Relaxed structures from a DFT study of one Zn atom on free-standing graphene with a Stone-Wales defect

They can include metastable forms and reference structures, such as a clean host or a free molecule. Learned potentials proposed many of the starting structures, and made any amorphous part.

A slab (C72Zn), relaxed in r2SCAN+rVV10:
73
Lattice="14.7285 0 0 -7.3642 12.7552 0 0 0 14" pbc="T T F"
C 6.702 8.715 5.049
C 6.644 10.088 4.994
C 4.193 10.164 5.049
C 5.411 10.8 4.994
C 5.471 8.047 5.12
C 4.23 8.764 5.12
C 7.959 8.094 5.231
C 3.027 10.941 5.231
C 7.725 10.922 5.221
C 5.592 12.153 5.221
C 11.797 0.256 5.399
C 6.769 5.983 5.424
C 5.517 6.674 5.358
C 7.995 6.682 5.361
C 3.018 8.117 5.358
C 1.793 8.856 5.425
C 9.133 8.888 5.355
C -5.68 10.346 5.399
C 1.786 10.267 5.361
C 7.053 12.219 5.378
C 3.128 12.355 5.355
C 9.255 0.323 5.499
C 9.231 5.988 5.491
C 10.428 6.737 5.543
C -4.351 8.179 5.499
C 0.567 10.99 5.492
C 0.617 12.402 5.543
C 9.287 1.734 5.58
C 11.809 1.689 5.609
C 10.55 2.415 5.609
C 8.046 2.452 5.644
C 10.508 3.85 5.638
C 8.034 3.868 5.605
C 6.797 4.582 5.602
C 9.266 4.566 5.57
C 4.301 6.022 5.599
C 3.062 6.737 5.599
C -1.903 8.196 5.644
C 0.566 8.179 5.603
C -3.145 8.912 5.58
C -0.67 8.893 5.606
C -3.187 10.346 5.609
C -0.682 10.309 5.571
C -1.923 11.027 5.638
C -4.445 11.073 5.609
C 6.747 0.36 5.676
C 6.796 1.771 5.724
C 11.714 4.583 5.721
C -3.065 6.025 5.676
C -1.868 6.773 5.724
C -1.891 12.438 5.721
C 0.312 0.544 5.826
C 13.043 2.417 5.819
C 5.57 3.905 5.78
C 4.345 4.644 5.844
C 1.846 6.087 5.844
C 0.594 6.778 5.781
C -4.432 12.506 5.819
C 4.237 0.406 5.865
C 5.577 2.495 5.851
C -1.77 3.874 5.865
C -0.632 6.079 5.851
C 1.772 0.609 5.994
C -0.362 1.841 5.994
C 4.337 1.821 5.985
C -0.595 4.668 5.985
C 3.134 3.998 6.089
C 1.892 4.715 6.089
C 1.953 1.962 6.224
C 3.171 2.598 6.167
C 0.72 2.674 6.224
C 0.662 4.047 6.167
Zn 0.056 0.111 9.006

A slab (C72Zn), relaxed in r2SCAN+rVV10:
73
Lattice="14.7285 0 0 -7.3642 12.7552 0 0 0 14" pbc="T T F"
C 6.718 8.756 5.397
C 6.66 10.13 5.355
C 4.208 10.205 5.398
C 5.426 10.842 5.356
C 5.487 8.087 5.456
C 4.244 8.804 5.457
C 7.973 8.134 5.59
C 3.041 10.981 5.59
C 7.739 10.96 5.609
C 5.607 12.191 5.609
C 5.532 6.713 5.694
C 8.01 6.722 5.717
C 3.032 8.156 5.693
C 9.147 8.927 5.727
C 1.8 10.307 5.717
C 3.142 12.394 5.727
C 11.81 0.294 5.783
C 6.784 6.022 5.77
C 1.807 8.895 5.769
C -5.667 10.384 5.783
C 7.065 12.255 5.784
C 9.269 0.362 5.871
C 9.28 4.605 5.937
C 9.245 6.028 5.856
C 4.314 6.061 5.93
C 3.076 6.776 5.929
C 10.442 6.776 5.912
C -4.337 8.218 5.871
C -0.668 10.349 5.936
C 0.582 11.03 5.855
C 0.631 12.441 5.912
C 6.761 0.398 6.043
C 11.822 1.727 5.995
C 9.301 1.773 5.953
C 8.06 2.491 6.009
C 10.564 2.454 5.988
C 8.048 3.907 5.965
C 10.522 3.889 6.012
C 6.811 4.621 5.951
C -3.051 6.064 6.044
C -1.888 8.235 6.009
C 0.581 8.218 5.95
C -0.656 8.933 5.965
C -3.131 8.951 5.953
C -3.173 10.385 5.987
C -4.432 11.111 5.995
C -1.909 11.066 6.011
C 6.81 1.81 6.086
C 5.584 3.945 6.123
C 11.728 4.622 6.093
C -1.854 6.812 6.086
C 0.609 6.817 6.123
C -1.877 12.477 6.092
C 4.251 0.445 6.237
C 0.325 0.581 6.23
C 5.591 2.534 6.204
C 13.057 2.455 6.204
C -1.756 3.913 6.237
C 4.358 4.683 6.178
C -0.617 6.118 6.204
C 1.861 6.125 6.178
C -4.419 12.545 6.204
C 4.351 1.861 6.343
C -0.58 4.708 6.344
C 1.786 0.648 6.382
C -0.348 1.88 6.383
C 3.148 4.038 6.427
C 1.907 4.755 6.427
C 3.185 2.64 6.519
C 0.677 4.088 6.519
C 1.969 2.004 6.594
C 0.735 2.716 6.594
Zn 5.855 10.078 8.645

A slab (C72Zn), relaxed in r2SCAN+rVV10:
73
Lattice="14.7285 0 0 -7.3642 12.7552 0 0 0 14" pbc="T T F"
C 6.656 10.109 5.345
C 5.422 10.822 5.345
C 6.714 8.738 5.437
C 4.205 10.186 5.437
C 5.485 8.072 5.546
C 4.243 8.789 5.546
C 7.972 8.119 5.618
C 7.739 10.946 5.556
C 3.04 10.966 5.618
C 5.605 12.178 5.556
C 11.81 0.282 5.742
C 9.147 8.914 5.717
C -5.666 10.372 5.742
C 7.067 12.246 5.706
C 3.141 12.381 5.717
C 5.532 6.704 5.808
C 8.008 6.709 5.768
C 3.035 8.145 5.808
C 1.801 10.293 5.767
C 9.269 0.35 5.866
C 9.301 1.761 5.948
C 6.784 6.011 5.859
C 9.246 6.015 5.881
C 10.443 6.764 5.918
C -4.336 8.205 5.866
C -3.13 8.938 5.948
C 1.809 8.883 5.859
C 0.582 11.017 5.881
C 0.631 12.429 5.918
C 6.761 0.387 6.049
C 11.823 1.716 5.953
C 10.564 2.442 5.968
C 8.06 2.479 6.03
C 8.048 3.895 6.008
C 10.523 3.876 6.007
C 6.812 4.61 6.031
C 9.28 4.592 5.959
C -3.05 6.051 6.05
C -1.888 8.222 6.031
C 0.581 8.207 6.031
C -0.656 8.92 6.008
C -0.668 10.336 5.958
C -3.172 10.373 5.968
C -4.431 11.1 5.953
C -1.91 11.054 6.006
C 6.81 1.798 6.111
C 11.729 4.609 6.087
C 4.317 6.053 6.061
C -1.853 6.8 6.111
C 3.079 6.769 6.061
C -1.878 12.465 6.086
C 4.25 0.433 6.225
C 0.327 0.571 6.152
C 13.058 2.442 6.163
C -1.755 3.899 6.226
C 5.586 3.933 6.212
C 0.608 6.806 6.212
C -4.419 12.533 6.163
C 1.785 0.635 6.328
C -0.347 1.866 6.328
C 5.592 2.52 6.253
C 4.361 4.672 6.291
C -0.618 6.106 6.254
C 1.861 6.116 6.292
C 4.35 1.845 6.369
C -0.582 4.693 6.369
C 3.147 4.022 6.514
C 1.905 4.74 6.514
C 1.964 1.984 6.581
C 3.183 2.621 6.556
C 0.731 2.696 6.581
C 0.673 4.069 6.556
Zn 5.891 10.2 8.655

A slab (C72Zn), relaxed in r2SCAN+rVV10:
73
Lattice="14.7285 0 0 -7.3642 12.7552 0 0 0 14" pbc="T T F"
C 6.703 8.762 5.406
C 6.646 10.136 5.355
C 4.193 10.211 5.405
C 5.411 10.848 5.354
C 5.472 8.093 5.475
C 4.229 8.81 5.475
C 7.959 8.141 5.598
C 3.027 10.988 5.598
C 7.725 10.967 5.602
C 5.592 12.199 5.602
C 5.517 6.721 5.72
C 7.995 6.729 5.73
C 3.018 8.164 5.72
C 9.133 8.934 5.729
C 1.786 10.314 5.73
C 3.128 12.401 5.729
C 11.796 0.301 5.779
C 6.769 6.029 5.792
C 1.793 8.902 5.791
C -5.681 10.392 5.779
C 7.051 12.263 5.774
C 9.255 0.369 5.875
C 9.266 4.612 5.947
C 9.231 6.035 5.866
C 10.428 6.783 5.919
C -4.351 8.225 5.875
C -0.682 10.356 5.946
C 0.567 11.037 5.865
C 0.617 12.448 5.918
C 11.808 1.734 5.993
C 9.287 1.781 5.958
C 8.046 2.499 6.02
C 10.55 2.461 5.99
C 8.034 3.915 5.98
C 10.508 3.896 6.017
C 6.797 4.629 5.973
C 4.301 6.07 5.963
C 3.063 6.785 5.963
C -1.903 8.242 6.02
C 0.567 8.226 5.973
C -0.67 8.94 5.979
C -3.145 8.958 5.958
C -3.187 10.392 5.99
C -4.446 11.119 5.993
C -1.923 11.073 6.017
C 6.747 0.406 6.051
C 6.796 1.817 6.098
C 5.57 3.952 6.15
C 11.714 4.629 6.099
C -3.065 6.071 6.052
C -1.868 6.82 6.098
C 0.594 6.825 6.149
C -1.892 12.485 6.098
C 4.236 0.453 6.243
C 0.311 0.588 6.222
C 5.577 2.541 6.223
C 13.043 2.462 6.204
C -1.77 3.92 6.243
C 4.345 4.691 6.21
C -0.631 6.126 6.223
C 1.847 6.134 6.21
C -4.433 12.552 6.204
C 1.772 0.655 6.381
C -0.362 1.887 6.381
C 4.337 1.867 6.358
C -0.595 4.715 6.358
C 3.171 2.646 6.538
C 3.134 4.045 6.456
C 0.662 4.094 6.538
C 1.893 4.762 6.456
C 1.953 2.009 6.603
C 0.72 2.721 6.603
Zn 5.772 10.068 8.646

A slab (C72Zn), relaxed in r2SCAN+rVV10:
73
Lattice="14.7285 0 0 -7.3642 12.7552 0 0 0 14" pbc="T T F"
C 4.268 6.039 5.838
C 5.507 3.91 5.904
C 4.277 4.623 5.874
C 6.738 4.612 5.905
C 1.809 6.048 5.907
C 6.73 6.03 5.923
C 3.039 6.748 5.857
C 5.498 6.738 5.898
C 3.031 8.163 5.932
C 6.738 1.784 6.031
C 5.508 2.497 6.011
C 7.97 2.486 6.044
C 3.055 3.933 6.013
C 7.964 3.904 5.992
C 1.821 4.642 6.034
C 9.194 4.608 6.047
C 9.186 6.026 6.045
C -0.646 6.052 6.036
C 7.954 6.735 6.038
C 0.577 6.756 5.95
C 0.57 8.173 5.961
C 1.801 8.875 5.97
C 6.728 0.368 6.084
C -3.096 6.041 6.086
C 10.407 6.744 6.091
C -1.877 6.76 6.058
C 5.483 8.14 6.058
C -1.885 8.178 6.097
C -0.655 8.88 6.052
C 4.253 8.853 6.079
C -0.662 10.296 6.102
C 1.8 10.286 6.065
C 0.571 10.998 6.074
C 0.584 12.413 6.096
C 9.177 0.362 6.185
C 4.289 1.805 6.203
C 9.196 1.776 6.178
C 10.422 3.901 6.173
C -0.635 4.642 6.197
C 11.637 4.625 6.17
C 7.943 8.136 6.242
C -4.323 8.159 6.213
C -3.113 8.885 6.242
C -1.888 11.006 6.239
C 3.025 10.981 6.237
C -1.863 12.417 6.199
C 3.074 2.542 6.264
C 10.437 2.476 6.306
C -1.864 3.934 6.314
C 0.607 3.958 6.276
C 6.697 8.817 6.315
C 4.237 10.246 6.326
C 3.024 12.4 6.343
C 4.296 0.384 6.363
C 9.177 8.841 6.392
C -3.127 10.308 6.404
C 11.643 1.781 6.597
C 11.59 0.327 6.68
C 0.626 2.613 6.737
C 12.877 2.553 6.659
C 1.911 1.919 6.765
C 6.657 10.138 6.815
C -5.554 10.19 6.823
C 5.412 10.905 6.785
C -4.33 11.004 6.757
C -4.236 12.471 6.8
C -0.606 2.027 7.054
C 5.305 12.27 7.082
C 2.09 0.605 7.242
C 7.889 10.643 7.279
Zn 14.045 0.404 7.965
C 1.201 0.051 8.135
C 7.928 11.703 8.162

A slab (C72Zn), relaxed in r2SCAN+rVV10:
73
Lattice="14.7285 0 0 -7.3642 12.7552 0 0 0 14" pbc="T T F"
Zn 1.529 2.702 5.354
C 6.619 10.053 7.4
C 5.386 10.766 7.4
C 5.447 8.013 7.546
C 4.205 8.73 7.546
C 6.677 8.681 7.464
C 4.169 10.129 7.465
C 7.934 8.06 7.644
C 3.002 10.907 7.644
C 7.701 10.888 7.622
C 5.568 12.12 7.622
C 11.772 0.223 7.799
C 5.493 6.641 7.791
C 7.971 6.649 7.779
C 2.994 8.084 7.791
C 9.109 8.855 7.759
C 1.762 10.233 7.779
C -5.704 10.313 7.798
C 7.029 12.186 7.781
C 3.103 12.322 7.759
C 9.231 0.29 7.904
C 6.745 5.95 7.852
C 9.207 5.955 7.903
C -4.375 8.146 7.903
C 1.769 8.822 7.852
C 0.543 10.957 7.904
C 9.263 1.702 7.985
C 11.785 1.656 8.009
C 10.526 2.382 8.012
C 8.01 3.835 8.022
C 10.484 3.817 8.044
C 6.773 4.549 8.028
C 9.242 4.533 7.982
C 4.277 5.99 8.038
C 3.038 6.705 8.038
C 10.405 6.704 7.95
C 0.542 8.146 8.029
C -3.169 8.879 7.985
C -0.695 8.86 8.022
C -3.211 10.313 8.012
C -0.707 10.276 7.982
C -4.469 11.04 8.009
C -1.948 10.994 8.044
C 0.593 12.369 7.95
C 6.722 0.327 8.083
C 6.772 1.738 8.136
C 8.021 2.419 8.055
C 11.691 4.55 8.127
C -3.089 5.991 8.083
C -1.892 6.74 8.136
C -1.927 8.163 8.055
C -1.916 12.406 8.127
C 0.288 0.512 8.228
C 13.02 2.383 8.223
C 5.546 3.873 8.209
C 0.57 6.745 8.21
C -4.457 12.473 8.223
C 4.212 0.373 8.272
C 5.553 2.461 8.271
C -1.793 3.84 8.272
C 4.321 4.611 8.28
C -0.656 6.046 8.271
C 1.822 6.054 8.28
C 1.747 0.576 8.4
C -0.385 1.807 8.4
C 4.312 1.787 8.403
C -0.619 4.634 8.403
C 3.11 3.964 8.525
C 1.867 4.682 8.525
C 1.928 1.927 8.646
C 0.694 2.639 8.646
C 3.146 2.564 8.594
C 0.636 4.013 8.595

A slab (C72), relaxed in r2SCAN+rVV10:
72
Lattice="14.7285 0 0 -7.3642 12.7552 0 0 0 14" pbc="T T F"
C 6.657 10.125 6.391
C 5.424 10.837 6.391
C 5.485 8.086 6.537
C 4.244 8.803 6.537
C 6.715 8.753 6.455
C 4.207 10.202 6.455
C 7.973 8.133 6.633
C 3.041 10.98 6.633
C 7.739 10.959 6.612
C 5.606 12.191 6.612
C 9.147 8.927 6.747
C 3.141 12.395 6.747
C 11.81 0.295 6.786
C 6.784 6.023 6.84
C 5.532 6.714 6.78
C 8.009 6.721 6.767
C 3.033 8.157 6.78
C 1.808 8.895 6.84
C 1.8 10.306 6.767
C -5.666 10.385 6.786
C 7.066 12.257 6.769
C 9.269 0.363 6.89
C 9.246 6.028 6.89
C 10.443 6.776 6.936
C -4.336 8.218 6.89
C 0.581 11.03 6.89
C 0.631 12.441 6.936
C 11.823 1.728 6.995
C 9.301 1.774 6.971
C 8.06 2.492 7.041
C 10.564 2.455 6.998
C 8.048 3.907 7.008
C 10.523 3.889 7.029
C 6.812 4.622 7.015
C 9.28 4.605 6.969
C 4.316 6.063 7.024
C 3.077 6.779 7.024
C -1.888 8.235 7.041
C 0.581 8.219 7.015
C -0.656 8.933 7.008
C -3.13 8.951 6.971
C -0.668 10.349 6.969
C -3.172 10.386 6.998
C -4.431 11.112 6.995
C -1.909 11.067 7.029
C 6.761 0.399 7.068
C 6.811 1.81 7.12
C 11.729 4.622 7.11
C -3.051 6.064 7.068
C -1.853 6.813 7.12
C -1.877 12.478 7.11
C 0.327 0.584 7.207
C 13.058 2.456 7.203
C 5.585 3.945 7.193
C 0.608 6.818 7.193
C -4.418 12.546 7.203
C 4.25 0.446 7.252
C 5.592 2.534 7.253
C -1.755 3.913 7.252
C 4.36 4.684 7.262
C -0.618 6.119 7.253
C 1.86 6.127 7.262
C 1.786 0.649 7.373
C -0.347 1.88 7.373
C 4.351 1.859 7.379
C -0.581 4.707 7.379
C 3.148 4.037 7.497
C 1.906 4.754 7.497
C 1.967 2.001 7.609
C 3.185 2.637 7.562
C 0.733 2.713 7.609
C 0.675 4.085 7.562
